Relaxed structures from a DFT study of the C vacancy at the threading edge (a-type) dislocation in SiC (P63mc)

They can include metastable forms and reference structures, such as a clean host or a free molecule. Learned potentials proposed many of the starting structures, and made any amorphous part.

The defect in the dipole's cell (C239Si240, charge -2), relaxed in r2SCAN:
479
Lattice="13.9724 -16.1839 0.0157 16.7774 16.1839 -0.0009 0 0 10.0766" pbc="T T T"
Si 7.48 -5.985 0.006
Si 3.005 -3.281 0.005
Si 8.895 -3.331 0.01
Si 11.843 -3.195 0.01
Si 14.889 -3.138 0.011
Si 18.024 -3.036 0.02
Si 21.307 -2.844 0.047
Si 9.936 -0.518 0.007
Si 12.951 -0.44 0.009
Si 16.011 -0.379 0.021
Si 23.362 -0.292 0.041
Si 4.06 2.113 0.007
Si 7.652 2.108 0.021
Si 19.831 2.527 0.03
Si 22.567 2.503 0.023
Si 18.194 5.093 0.014
Si 21.189 5.162 0.021
Si 16.623 7.715 0.004
Si 19.654 7.703 0.008
Si 22.726 7.664 0.007
Si 4.799 -0.779 0.076
Si 7.101 -0.8 0.11
Si 19.133 -0.26 0.122
C 5.95 -3.484 1.849
C 14.866 -13.964 1.892
C 13.508 -11.271 1.892
C 16.639 -11.308 1.903
C 10.444 -11.245 1.882
C 8.995 -8.603 1.884
C 12.039 -8.602 1.89
C 15.117 -8.586 1.898
C 18.234 -8.555 1.903
C 21.331 -8.519 1.907
C 7.477 -6.019 1.878
C 10.493 -5.964 1.888
C 13.52 -5.904 1.896
C 16.606 -5.842 1.9
C 19.751 -5.704 1.908
C 22.889 -5.713 1.907
C 8.891 -3.36 1.887
C 3.02 -3.277 1.887
C 11.834 -3.222 1.898
C 14.862 -3.167 1.902
C 17.986 -3.055 1.911
C 24.632 -3.065 1.891
C 21.391 -2.852 1.949
C 7.269 -0.752 1.94
C 4.667 -0.693 1.924
C 1.845 -0.497 1.87
C 10.009 -0.538 1.885
C 12.934 -0.453 1.892
C 15.915 -0.399 1.9
C 26.601 -0.404 1.875
C 29.621 -0.443 1.887
C 23.592 -0.294 1.895
C 18.842 -0.153 1.908
C 4.124 2.094 1.892
C 7.515 2.066 1.904
C 10.775 2.225 1.894
C 13.874 2.301 1.888
C 25.542 2.322 1.859
C 28.545 2.257 1.88
C 16.849 2.393 1.878
C 22.587 2.435 1.889
C 19.785 2.484 1.891
C 5.826 4.825 1.89
C 8.978 4.902 1.9
C 12.102 4.985 1.893
C 15.161 5.034 1.888
C 24.193 5.008 1.882
C 18.177 5.07 1.889
C 21.187 5.1 1.89
C 22.721 7.63 1.882
C 10.465 7.695 1.892
C 13.565 7.701 1.887
C 16.62 7.699 1.887
C 19.655 7.67 1.884
C 21.197 10.201 1.876
C 18.179 10.316 1.884
C 12.057 10.394 1.883
C 15.142 10.369 1.884
C 16.823 13.024 1.884
C 13.775 13.061 1.881
Si 13.232 -14.859 2.517
Si 11.933 -12.158 2.517
Si 15.03 -12.181 2.517
Si 10.503 -9.492 2.521
Si 13.569 -9.491 2.522
Si 16.675 -9.486 2.522
Si 19.792 -9.491 2.522
Si 8.994 -6.869 2.524
Si 5.943 -6.84 2.524
Si 12.024 -6.836 2.524
Si 15.089 -6.782 2.525
Si 18.21 -6.695 2.526
Si 21.319 -6.639 2.526
Si 4.444 -4.266 2.516
Si 7.446 -4.304 2.517
Si 10.408 -4.211 2.523
Si 13.397 -4.116 2.526
Si 16.492 -4.028 2.53
Si 26.134 -3.997 2.524
Si 19.704 -3.799 2.543
Si 22.937 -3.843 2.531
Si 5.962 -1.786 2.511
Si 8.708 -1.611 2.523
Si 3.188 -1.516 2.53
Si 11.547 -1.433 2.523
Si 14.522 -1.373 2.524
Si 17.609 -1.252 2.532
Si 24.989 -1.287 2.504
Si 28.038 -1.344 2.517
Si 5.746 0.955 2.464
Si 9.292 1.192 2.505
Si 2.388 1.252 2.499
Si 12.438 1.324 2.516
Si 15.473 1.381 2.52
Si 26.957 1.362 2.511
Si 18.393 1.498 2.514
Si 23.991 1.472 2.501
Si 4.221 3.916 2.496
Si 7.427 3.906 2.498
Si 10.595 4.031 2.51
Si 13.685 4.089 2.517
Si 16.705 4.138 2.52
Si 25.665 4.076 2.512
Si 19.705 4.2 2.538
Si 22.654 4.163 2.532
Si 8.927 6.745 2.512
Si 24.229 6.74 2.523
Si 12.031 6.791 2.515
Si 15.102 6.801 2.52
Si 18.138 6.805 2.526
Si 21.182 6.809 2.53
Si 19.664 9.392 2.523
Si 10.465 9.529 2.513
Si 13.583 9.487 2.515
Si 16.641 9.454 2.52
Si 15.259 12.141 2.514
Si 18.266 12.064 2.52
Si 17.076 14.8 2.51
Si 21.154 1.43 2.654
Si 21.954 -0.863 2.882
C 5.95 -1.873 4.328
C 13.28 -14.864 4.418
C 11.955 -12.164 4.413
C 15.045 -12.187 4.418
C 10.513 -9.494 4.412
C 13.574 -9.499 4.418
C 16.674 -9.497 4.425
C 19.792 -9.508 4.432
C 8.997 -6.877 4.407
C 5.94 -6.843 4.405
C 12.021 -6.847 4.415
C 15.077 -6.795 4.425
C 18.193 -6.728 4.434
C 21.312 -6.655 4.435
C 4.438 -4.292 4.389
C 7.447 -4.333 4.393
C 10.402 -4.237 4.407
C 13.368 -4.134 4.421
C 16.45 -4.051 4.434
C 26.149 -3.999 4.426
C 19.629 -3.886 4.444
C 22.92 -3.83 4.439
C 8.738 -1.69 4.403
C 3.232 -1.538 4.405
C 11.51 -1.461 4.418
C 14.479 -1.396 4.421
C 28.086 -1.353 4.413
C 17.538 -1.296 4.426
C 25.035 -1.286 4.396
C 5.674 1.045 4.412
C 9.259 1.186 4.423
C 2.423 1.255 4.411
C 12.379 1.313 4.421
C 15.408 1.367 4.422
C 27.005 1.358 4.408
C 18.331 1.528 4.414
C 24.044 1.503 4.385
C 4.223 3.924 4.407
C 7.416 3.879 4.413
C 10.577 4.018 4.415
C 13.659 4.077 4.417
C 16.679 4.137 4.417
C 25.689 4.083 4.407
C 19.674 4.239 4.415
C 22.673 4.196 4.41
C 8.919 6.729 4.416
C 24.237 6.749 4.409
C 12.022 6.784 4.416
C 15.092 6.797 4.415
C 18.124 6.814 4.411
C 21.178 6.818 4.408
C 19.66 9.387 4.402
C 10.461 9.527 4.419
C 13.587 9.483 4.413
C 16.644 9.454 4.408
C 15.282 12.134 4.406
C 18.284 12.056 4.4
C 17.126 14.784 4.406
C 21.144 1.569 4.479
Si 23.548 -0.243 4.885
Si 14.889 -13.972 5.04
Si 10.452 -11.252 5.039
Si 13.517 -11.281 5.038
Si 16.641 -11.314 5.035
Si 8.997 -8.61 5.043
Si 12.04 -8.611 5.042
Si 15.115 -8.593 5.041
Si 18.228 -8.568 5.042
Si 21.33 -8.522 5.043
Si 7.474 -6.039 5.043
Si 10.489 -5.98 5.043
Si 13.51 -5.912 5.044
Si 16.593 -5.849 5.046
Si 19.724 -5.729 5.043
Si 22.874 -5.688 5.045
Si 5.946 -3.529 5.047
Si 8.884 -3.418 5.049
Si 3.043 -3.293 5.034
Si 11.808 -3.238 5.043
Si 14.829 -3.17 5.045
Si 24.63 -3.031 5.038
Si 21.196 -2.852 5.011
Si 4.784 -0.71 5
Si 12.894 -0.469 5.048
Si 29.668 -0.454 5.045
Si 15.908 -0.41 5.044
Si 26.621 -0.414 5.03
Si 18.947 -0.181 4.996
Si 7.509 2.026 5.036
Si 4.12 2.109 5.017
Si 10.755 2.216 5.039
Si 28.568 2.243 5.036
Si 13.849 2.279 5.044
Si 25.556 2.32 5.035
Si 22.6 2.437 5.042
Si 5.825 4.817 5.027
Si 8.971 4.882 5.026
Si 12.093 4.973 5.034
Si 15.153 5.017 5.041
Si 24.201 5.006 5.041
Si 18.159 5.067 5.047
Si 21.18 5.084 5.04
Si 22.716 7.618 5.043
Si 10.46 7.692 5.031
Si 13.563 7.695 5.036
Si 16.615 7.695 5.04
Si 19.65 7.66 5.042
Si 21.193 10.185 5.041
Si 18.185 10.308 5.037
Si 12.059 10.401 5.031
Si 15.149 10.366 5.035
Si 16.85 13.016 5.032
Si 13.796 13.064 5.024
Si 17.94 -3.052 5.05
Si 7.252 -1.009 5.094
Si 9.952 -0.557 5.064
Si 1.917 -0.508 5.052
Si 16.829 2.363 5.055
Si 19.741 2.491 5.061
C 23.525 -0.333 6.826
C 14.877 -13.965 6.935
C 13.511 -11.267 6.928
C 16.634 -11.304 6.932
C 10.448 -11.243 6.925
C 9.005 -8.582 6.924
C 12.04 -8.594 6.929
C 15.115 -8.584 6.935
C 18.232 -8.568 6.942
C 21.331 -8.528 6.943
C 7.481 -6.004 6.918
C 10.489 -5.946 6.926
C 13.513 -5.895 6.934
C 16.603 -5.845 6.943
C 19.739 -5.728 6.947
C 22.868 -5.7 6.946
C 5.948 -3.503 6.909
C 3.037 -3.287 6.903
C 8.862 -3.349 6.915
C 11.803 -3.215 6.928
C 14.844 -3.162 6.937
C 24.597 -3.045 6.936
C 21.271 -2.828 6.944
C 5.126 -0.787 6.874
C 6.764 -0.808 6.89
C 2.04 -0.511 6.934
C 9.795 -0.542 6.942
C 12.855 -0.46 6.935
C 15.89 -0.41 6.931
C 26.611 -0.412 6.919
C 29.688 -0.449 6.933
C 18.909 -0.31 6.904
C 4.116 2.116 6.921
C 7.586 2.097 6.934
C 10.792 2.238 6.934
C 13.87 2.297 6.934
C 25.533 2.312 6.92
C 28.556 2.253 6.925
C 16.863 2.358 6.939
C 22.64 2.538 6.909
C 19.74 2.563 6.929
C 5.833 4.808 6.929
C 8.994 4.914 6.922
C 12.107 4.995 6.927
C 15.164 5.031 6.93
C 24.212 5.049 6.922
C 18.161 5.102 6.928
C 21.185 5.155 6.912
C 10.464 7.703 6.927
C 13.565 7.71 6.927
C 16.615 7.717 6.924
C 19.648 7.695 6.919
C 22.724 7.659 6.919
C 21.194 10.213 6.915
C 18.181 10.328 6.917
C 12.051 10.409 6.926
C 15.146 10.384 6.923
C 16.848 13.03 6.916
C 13.781 13.071 6.915
C 17.978 -3.065 6.952
Si 4.573 -2.498 7.545
Si 23.052 -2.056 7.535
Si 25.148 0.539 7.525
Si 22.314 0.834 7.53
Si 7.39 5.794 7.55
Si 13.633 11.292 7.549
Si 15.38 13.962 7.546
Si 16.53 -13.106 7.564
Si 13.365 -13.046 7.56
Si 11.994 -10.367 7.56
Si 15.086 -10.385 7.56
Si 18.231 -10.419 7.563
Si 8.964 -10.321 7.564
Si 7.486 -7.722 7.564
Si 10.519 -7.704 7.563
Si 13.565 -7.685 7.563
Si 16.659 -7.661 7.564
Si 19.772 -7.589 7.566
Si 22.871 -7.556 7.566
Si 5.952 -5.189 7.564
Si 8.956 -5.097 7.568
Si 11.961 -5 7.563
Si 15.015 -4.957 7.565
Si 18.121 -4.87 7.567
Si 24.483 -4.839 7.56
Si 21.293 -4.728 7.566
Si 7.334 -2.545 7.569
Si 10.238 -2.326 7.565
Si 13.247 -2.25 7.564
Si 16.317 -2.189 7.568
Si 26.252 -2.181 7.555
Si 19.48 -2.034 7.578
Si 3.757 0.341 7.563
Si 8.082 0.341 7.584
Si 0.565 0.447 7.553
Si 11.228 0.458 7.569
Si 14.292 0.514 7.568
Si 28.214 0.485 7.557
Si 17.301 0.582 7.566
Si 20.1 0.87 7.572
Si 5.845 2.936 7.565
Si 9.128 3.103 7.556
Si 12.281 3.199 7.56
Si 15.326 3.249 7.568
Si 27.082 3.175 7.557
Si 24.129 3.314 7.566
Si 18.258 3.365 7.582
Si 21.196 3.453 7.568
Si 10.521 5.879 7.552
Si 13.619 5.92 7.558
Si 22.714 5.939 7.566
Si 16.649 5.961 7.565
Si 19.663 5.973 7.567
Si 21.188 8.497 7.562
Si 12.02 8.611 7.552
Si 15.1 8.61 7.557
Si 18.144 8.58 7.56
Si 19.725 11.15 7.557
Si 16.703 11.259 7.554
Si 18.422 13.898 7.552
C 8.955 -10.314 9.447
C 7.489 -7.704 9.445
C 5.957 -5.157 9.436
C 4.517 -2.483 9.427
C 7.391 -2.503 9.437
C 3.57 0.37 9.431
C 8.273 0.381 9.442
C 28.146 0.496 9.446
C 17.423 0.612 9.445
C 25.048 0.554 9.428
C 22.047 0.832 9.44
C 27.053 3.191 9.439
C 15.362 3.274 9.45
C 24.098 3.316 9.44
C 21.205 3.503 9.435
C 19.669 5.996 9.446
C 22.72 5.961 9.443
C 21.194 8.513 9.444
C 18.142 8.591 9.448
C 19.713 11.158 9.446
C 13.62 11.297 9.447
C 16.69 11.269 9.448
C 18.375 13.911 9.443
C 15.339 13.97 9.443
C 14.446 -15.722 9.452
C 16.504 -13.097 9.467
C 13.335 -13.033 9.454
C 11.984 -10.356 9.452
C 15.078 -10.377 9.462
C 18.232 -10.422 9.47
C 10.52 -7.695 9.452
C 13.568 -7.675 9.46
C 16.663 -7.658 9.466
C 19.773 -7.586 9.472
C 22.874 -7.558 9.471
C 8.972 -5.078 9.451
C 11.975 -4.985 9.459
C 15.032 -4.946 9.463
C 18.135 -4.866 9.47
C 24.476 -4.844 9.462
C 21.302 -4.739 9.482
C 10.286 -2.301 9.454
C 13.294 -2.234 9.461
C 16.366 -2.178 9.47
C 26.218 -2.179 9.455
C 19.552 -2.052 9.503
C 23.026 -2.068 9.457
C 11.328 0.482 9.45
C 14.371 0.536 9.456
C 20.407 0.858 9.456
C 5.848 2.895 9.463
C 9.156 3.12 9.464
C 12.315 3.218 9.457
C 18.306 3.371 9.452
C 7.391 5.792 9.458
C 10.531 5.888 9.457
C 13.63 5.933 9.453
C 16.663 5.968 9.451
C 12.021 8.615 9.451
C 15.101 8.617 9.45
Si 14.827 -13.958 10.079
Si 13.492 -11.26 10.078
Si 16.619 -11.296 10.082
Si 10.426 -11.238 10.076
Si 8.995 -8.58 10.082
Si 12.036 -8.587 10.08
Si 15.114 -8.573 10.081
Si 18.235 -8.557 10.082
Si 21.332 -8.517 10.085
Si 10.498 -5.939 10.083
Si 13.529 -5.88 10.082
Si 16.619 -5.826 10.083
Si 19.748 -5.713 10.087
Si 22.871 -5.701 10.085
Si 5.948 -3.441 10.064
Si 24.57 -3.033 10.076
Si 1.909 -0.498 10.064
Si 26.515 -0.396 10.067
Si 29.606 -0.438 10.078
Si 10.85 2.251 10.079
Si 13.936 2.309 10.079
Si 25.478 2.313 10.061
Si 28.504 2.259 10.072
Si 16.934 2.364 10.082
Si 5.835 4.809 10.067
Si 9.011 4.928 10.075
Si 12.131 5.005 10.076
Si 15.19 5.038 10.079
Si 24.187 5.036 10.084
Si 10.472 7.71 10.071
Si 13.571 7.716 10.074
Si 21.199 10.231 10.08
Si 18.172 10.33 10.078
Si 12.042 10.418 10.067
Si 15.135 10.389 10.073
Si 16.811 13.04 10.074
Si 13.747 13.082 10.068

The defect in the dipole's cell (C239Si240, charge -1, net moment 1 μB), relaxed in r2SCAN:
479
Lattice="13.9724 -16.1839 0.0157 16.7774 16.1839 -0.0009 0 0 10.0766" pbc="T T T"
Si 19.749 -5.714 0.012
Si 3.008 -3.279 0.005
Si 8.897 -3.332 0.01
Si 11.844 -3.196 0.01
Si 14.888 -3.139 0.012
Si 18.026 -3.035 0.017
Si 21.315 -2.842 0.033
Si 9.937 -0.519 0.008
Si 12.949 -0.44 0.01
Si 16.007 -0.378 0.021
Si 23.373 -0.291 0.023
Si 4.058 2.113 0.008
Si 7.649 2.106 0.023
Si 10.846 2.25 0.004
Si 13.929 2.312 0.004
Si 19.827 2.535 0.027
Si 22.564 2.504 0.021
Si 15.185 5.043 0.004
Si 18.19 5.1 0.014
Si 21.188 5.166 0.019
Si 16.623 7.719 0.004
Si 19.654 7.706 0.008
Si 22.725 7.666 0.006
Si 4.802 -0.778 0.077
Si 7.104 -0.801 0.111
Si 19.133 -0.252 0.118
C 5.953 -3.482 1.85
C 14.863 -13.963 1.893
C 13.506 -11.271 1.892
C 16.637 -11.306 1.904
C 10.44 -11.248 1.882
C 8.993 -8.605 1.884
C 12.038 -8.604 1.89
C 15.118 -8.584 1.899
C 18.235 -8.551 1.905
C 21.331 -8.518 1.908
C 7.478 -6.02 1.878
C 10.495 -5.966 1.888
C 13.523 -5.904 1.896
C 16.609 -5.839 1.901
C 19.757 -5.697 1.91
C 22.892 -5.712 1.906
C 8.895 -3.364 1.887
C 3.022 -3.275 1.887
C 11.838 -3.224 1.899
C 14.867 -3.165 1.903
C 24.637 -3.07 1.892
C 17.994 -3.048 1.913
C 21.402 -2.827 1.947
C 7.277 -0.754 1.94
C 4.672 -0.69 1.925
C 1.846 -0.495 1.871
C 10.013 -0.54 1.887
C 12.938 -0.453 1.894
C 15.92 -0.396 1.902
C 26.6 -0.407 1.875
C 29.621 -0.443 1.887
C 23.601 -0.302 1.88
C 18.846 -0.143 1.917
C 4.12 2.097 1.894
C 7.51 2.065 1.905
C 10.77 2.223 1.896
C 13.869 2.302 1.889
C 25.536 2.318 1.859
C 28.541 2.255 1.881
C 16.84 2.4 1.876
C 22.58 2.431 1.89
C 19.778 2.491 1.889
C 5.824 4.827 1.891
C 8.976 4.901 1.901
C 12.098 4.985 1.894
C 15.156 5.037 1.888
C 24.189 5.004 1.881
C 18.173 5.074 1.888
C 21.185 5.102 1.888
C 22.72 7.63 1.881
C 10.465 7.693 1.893
C 13.564 7.701 1.888
C 16.618 7.702 1.887
C 19.654 7.672 1.884
C 21.199 10.202 1.876
C 18.18 10.317 1.884
C 12.06 10.392 1.883
C 15.144 10.37 1.884
C 16.825 13.025 1.884
C 13.778 13.06 1.881
Si 13.231 -14.859 2.517
Si 11.931 -12.159 2.517
Si 15.028 -12.18 2.518
Si 10.502 -9.493 2.521
Si 13.568 -9.491 2.523
Si 16.674 -9.485 2.524
Si 19.791 -9.492 2.524
Si 8.994 -6.871 2.523
Si 5.944 -6.838 2.524
Si 12.025 -6.837 2.524
Si 15.09 -6.781 2.525
Si 18.211 -6.693 2.526
Si 21.322 -6.644 2.526
Si 4.447 -4.264 2.516
Si 7.448 -4.304 2.517
Si 10.411 -4.214 2.524
Si 13.399 -4.117 2.527
Si 16.495 -4.027 2.53
Si 26.143 -4.003 2.523
Si 22.952 -3.854 2.525
Si 19.711 -3.794 2.539
Si 5.967 -1.783 2.511
Si 8.712 -1.616 2.523
Si 3.191 -1.514 2.531
Si 11.549 -1.436 2.524
Si 14.523 -1.373 2.523
Si 24.997 -1.294 2.499
Si 28.041 -1.345 2.516
Si 17.607 -1.248 2.53
Si 5.736 0.961 2.466
Si 9.286 1.187 2.506
Si 2.386 1.253 2.5
Si 12.432 1.324 2.517
Si 15.464 1.387 2.52
Si 26.955 1.361 2.51
Si 18.38 1.518 2.508
Si 23.986 1.469 2.497
Si 4.218 3.918 2.497
Si 7.423 3.905 2.5
Si 10.591 4.029 2.512
Si 13.68 4.092 2.518
Si 16.698 4.148 2.519
Si 25.662 4.075 2.511
Si 19.701 4.211 2.535
Si 22.65 4.163 2.531
Si 8.926 6.742 2.514
Si 24.227 6.739 2.522
Si 12.031 6.79 2.517
Si 15.101 6.805 2.52
Si 18.137 6.811 2.526
Si 21.182 6.813 2.529
Si 19.666 9.395 2.523
Si 10.471 9.523 2.512
Si 13.587 9.485 2.515
Si 16.644 9.457 2.52
Si 15.264 12.141 2.514
Si 18.27 12.066 2.52
Si 17.079 14.801 2.51
Si 21.141 1.431 2.643
Si 21.952 -0.876 2.755
C 5.953 -1.871 4.329
C 13.276 -14.864 4.418
C 11.951 -12.166 4.413
C 15.044 -12.185 4.419
C 10.511 -9.498 4.412
C 13.575 -9.498 4.418
C 16.676 -9.493 4.426
C 19.791 -9.509 4.433
C 8.997 -6.88 4.407
C 5.942 -6.843 4.404
C 12.023 -6.849 4.416
C 15.082 -6.791 4.426
C 18.2 -6.721 4.434
C 21.317 -6.662 4.436
C 4.441 -4.29 4.388
C 7.45 -4.333 4.393
C 10.406 -4.241 4.407
C 13.375 -4.133 4.422
C 16.466 -4.041 4.434
C 26.157 -4.005 4.426
C 19.662 -3.87 4.445
C 22.945 -3.868 4.439
C 8.743 -1.696 4.403
C 3.235 -1.535 4.405
C 11.513 -1.463 4.419
C 14.483 -1.396 4.421
C 28.083 -1.356 4.412
C 17.555 -1.284 4.425
C 25.025 -1.298 4.392
C 5.668 1.05 4.414
C 9.255 1.183 4.424
C 2.42 1.257 4.412
C 12.373 1.313 4.423
C 15.398 1.374 4.424
C 26.995 1.354 4.407
C 24.023 1.483 4.383
C 18.298 1.579 4.41
C 4.22 3.926 4.408
C 7.412 3.877 4.414
C 10.574 4.016 4.416
C 13.654 4.079 4.419
C 25.68 4.074 4.406
C 16.668 4.154 4.417
C 22.662 4.182 4.409
C 19.668 4.251 4.413
C 8.919 6.725 4.418
C 24.233 6.742 4.408
C 12.023 6.781 4.417
C 15.09 6.803 4.415
C 18.122 6.82 4.41
C 21.178 6.819 4.407
C 19.662 9.389 4.402
C 10.47 9.514 4.419
C 13.59 9.482 4.413
C 16.646 9.456 4.408
C 15.285 12.134 4.406
C 18.287 12.058 4.4
C 17.127 14.785 4.406
C 21.106 1.551 4.475
Si 23.568 -0.256 4.908
Si 14.887 -13.971 5.041
Si 10.448 -11.256 5.039
Si 13.516 -11.28 5.038
Si 16.639 -11.313 5.037
Si 8.995 -8.614 5.042
Si 12.04 -8.613 5.042
Si 15.116 -8.591 5.042
Si 18.229 -8.569 5.044
Si 21.33 -8.532 5.046
Si 7.475 -6.039 5.043
Si 10.49 -5.983 5.044
Si 13.511 -5.912 5.045
Si 16.597 -5.845 5.048
Si 19.733 -5.74 5.046
Si 22.89 -5.724 5.049
Si 5.949 -3.528 5.047
Si 8.887 -3.422 5.049
Si 3.046 -3.291 5.034
Si 11.81 -3.24 5.044
Si 14.834 -3.17 5.046
Si 21.29 -2.987 5.044
Si 24.649 -3.046 5.042
Si 4.788 -0.707 5
Si 29.67 -0.453 5.045
Si 26.625 -0.414 5.031
Si 18.839 -0.083 5.023
Si 7.501 2.022 5.037
Si 4.116 2.11 5.018
Si 10.747 2.214 5.04
Si 28.565 2.243 5.037
Si 13.835 2.284 5.046
Si 25.546 2.314 5.035
Si 22.576 2.422 5.04
Si 5.822 4.814 5.029
Si 8.968 4.877 5.027
Si 12.088 4.972 5.036
Si 15.143 5.028 5.043
Si 24.193 5 5.041
Si 18.152 5.079 5.047
Si 21.178 5.09 5.04
Si 22.717 7.62 5.043
Si 10.463 7.681 5.032
Si 13.562 7.696 5.037
Si 16.614 7.701 5.04
Si 19.65 7.664 5.042
Si 21.195 10.187 5.041
Si 18.188 10.311 5.037
Si 12.066 10.394 5.033
Si 15.153 10.367 5.035
Si 16.854 13.018 5.032
Si 13.804 13.061 5.026
Si 17.953 -3.044 5.057
Si 7.258 -1.019 5.098
Si 9.952 -0.559 5.065
Si 1.919 -0.506 5.053
Si 12.89 -0.467 5.05
Si 15.889 -0.395 5.051
Si 16.798 2.395 5.06
Si 19.729 2.515 5.059
C 23.523 -0.338 6.83
C 14.875 -13.965 6.935
C 13.509 -11.268 6.928
C 16.632 -11.303 6.933
C 10.444 -11.245 6.924
C 9.004 -8.584 6.923
C 12.04 -8.595 6.929
C 15.115 -8.582 6.935
C 18.233 -8.567 6.944
C 21.331 -8.531 6.945
C 7.482 -6.005 6.918
C 10.49 -5.948 6.926
C 13.515 -5.895 6.935
C 16.606 -5.842 6.944
C 19.744 -5.728 6.949
C 22.873 -5.709 6.949
C 5.95 -3.503 6.908
C 8.864 -3.351 6.916
C 3.04 -3.286 6.903
C 11.806 -3.217 6.929
C 14.848 -3.16 6.938
C 24.603 -3.051 6.936
C 21.289 -2.836 6.942
C 5.129 -0.786 6.874
C 6.766 -0.808 6.89
C 2.041 -0.51 6.935
C 9.795 -0.544 6.943
C 12.856 -0.46 6.937
C 15.89 -0.406 6.935
C 26.61 -0.415 6.918
C 29.688 -0.449 6.933
C 18.914 -0.3 6.894
C 4.114 2.117 6.922
C 7.583 2.096 6.935
C 10.788 2.237 6.936
C 13.865 2.3 6.937
C 25.527 2.309 6.918
C 28.553 2.251 6.925
C 16.855 2.367 6.943
C 22.632 2.534 6.905
C 19.733 2.57 6.927
C 5.831 4.807 6.93
C 8.991 4.912 6.923
C 12.104 4.994 6.928
C 15.16 5.035 6.931
C 24.208 5.045 6.921
C 18.158 5.107 6.927
C 21.183 5.157 6.911
C 10.465 7.699 6.928
C 13.565 7.71 6.928
C 16.614 7.72 6.924
C 19.648 7.698 6.918
C 22.723 7.659 6.919
C 21.196 10.214 6.914
C 18.183 10.33 6.917
C 12.054 10.406 6.927
C 15.147 10.384 6.923
C 16.85 13.03 6.916
C 13.784 13.07 6.916
C 17.985 -3.062 6.952
Si 4.576 -2.497 7.545
Si 23.069 -2.063 7.537
Si 25.156 0.541 7.526
Si 22.313 0.834 7.532
Si 15.385 13.962 7.547
Si 16.528 -13.106 7.565
Si 13.364 -13.046 7.56
Si 11.992 -10.367 7.56
Si 15.085 -10.385 7.561
Si 18.23 -10.421 7.565
Si 8.962 -10.322 7.563
Si 7.486 -7.722 7.564
Si 10.518 -7.706 7.563
Si 13.564 -7.686 7.563
Si 16.658 -7.661 7.565
Si 19.773 -7.595 7.569
Si 22.873 -7.567 7.569
Si 5.954 -5.189 7.564
Si 8.957 -5.098 7.568
Si 11.961 -5.002 7.564
Si 15.016 -4.957 7.566
Si 18.123 -4.872 7.569
Si 24.489 -4.847 7.562
Si 21.301 -4.748 7.573
Si 7.337 -2.546 7.57
Si 10.238 -2.327 7.566
Si 13.247 -2.25 7.565
Si 16.315 -2.187 7.57
Si 26.26 -2.184 7.556
Si 19.481 -2.035 7.57
Si 3.759 0.342 7.564
Si 8.082 0.34 7.586
Si 0.568 0.448 7.554
Si 11.225 0.458 7.571
Si 14.284 0.518 7.571
Si 28.218 0.484 7.557
Si 17.288 0.597 7.573
Si 20.1 0.883 7.572
Si 5.842 2.935 7.567
Si 9.123 3.101 7.558
Si 12.274 3.2 7.562
Si 27.08 3.174 7.556
Si 15.316 3.257 7.572
Si 24.124 3.313 7.564
Si 18.252 3.376 7.583
Si 21.193 3.459 7.567
Si 7.388 5.789 7.552
Si 10.518 5.875 7.554
Si 13.614 5.922 7.56
Si 22.713 5.942 7.565
Si 16.645 5.966 7.566
Si 19.661 5.978 7.567
Si 21.188 8.499 7.562
Si 12.021 8.607 7.554
Si 15.1 8.611 7.558
Si 18.144 8.584 7.56
Si 19.728 11.152 7.557
Si 13.637 11.291 7.55
Si 16.706 11.26 7.554
Si 18.425 13.899 7.552
C 8.952 -10.316 9.446
C 7.489 -7.704 9.444
C 5.958 -5.156 9.436
C 4.52 -2.482 9.428
C 7.394 -2.503 9.437
C 3.571 0.371 9.432
C 8.275 0.381 9.443
C 28.145 0.494 9.446
C 17.425 0.614 9.449
C 25.049 0.552 9.425
C 22.046 0.831 9.439
C 27.05 3.188 9.439
C 24.094 3.313 9.439
C 21.203 3.505 9.434
C 19.667 5.997 9.446
C 22.718 5.961 9.442
C 21.194 8.514 9.443
C 18.142 8.593 9.448
C 19.715 11.16 9.446
C 13.622 11.296 9.447
C 16.691 11.27 9.448
C 18.377 13.912 9.444
C 15.341 13.97 9.443
C 14.446 -15.722 9.453
C 16.501 -13.096 9.468
C 13.332 -13.034 9.454
C 11.982 -10.357 9.452
C 15.076 -10.377 9.463
C 18.231 -10.421 9.471
C 10.52 -7.697 9.452
C 13.567 -7.676 9.46
C 16.663 -7.656 9.467
C 19.774 -7.583 9.474
C 22.874 -7.56 9.473
C 8.974 -5.079 9.451
C 11.977 -4.986 9.459
C 15.034 -4.945 9.464
C 18.138 -4.863 9.471
C 24.479 -4.847 9.462
C 21.307 -4.737 9.486
C 10.288 -2.302 9.455
C 13.296 -2.234 9.462
C 16.369 -2.176 9.471
C 26.22 -2.181 9.456
C 23.033 -2.07 9.453
C 19.557 -2.046 9.497
C 11.33 0.482 9.452
C 14.371 0.537 9.459
C 20.407 0.862 9.455
C 5.846 2.895 9.465
C 9.153 3.119 9.465
C 12.312 3.218 9.459
C 15.356 3.277 9.452
C 18.302 3.375 9.451
C 7.389 5.792 9.46
C 10.528 5.887 9.459
C 13.627 5.934 9.454
C 16.66 5.971 9.452
C 12.02 8.614 9.452
C 15.1 8.618 9.451
Si 14.826 -13.958 10.08
Si 13.489 -11.26 10.079
Si 16.617 -11.296 10.083
Si 10.424 -11.238 10.076
Si 8.994 -8.581 10.082
Si 12.035 -8.588 10.08
Si 15.113 -8.573 10.081
Si 18.234 -8.557 10.083
Si 21.331 -8.521 10.086
Si 7.481 -5.985 10.082
Si 10.498 -5.941 10.083
Si 13.528 -5.882 10.083
Si 16.619 -5.826 10.083
Si 22.878 -5.707 10.084
Si 5.95 -3.44 10.065
Si 24.578 -3.039 10.073
Si 1.911 -0.497 10.065
Si 26.52 -0.398 10.066
Si 29.608 -0.438 10.079
Si 25.477 2.314 10.06
Si 28.503 2.259 10.072
Si 16.927 2.374 10.081
Si 5.832 4.808 10.069
Si 9.008 4.926 10.077
Si 12.127 5.005 10.077
Si 24.185 5.037 10.083
Si 10.473 7.706 10.072
Si 13.571 7.716 10.075
Si 21.2 10.233 10.08
Si 18.174 10.332 10.078
Si 12.047 10.414 10.067
Si 15.138 10.389 10.073
Si 16.815 13.041 10.074
Si 13.752 13.08 10.068
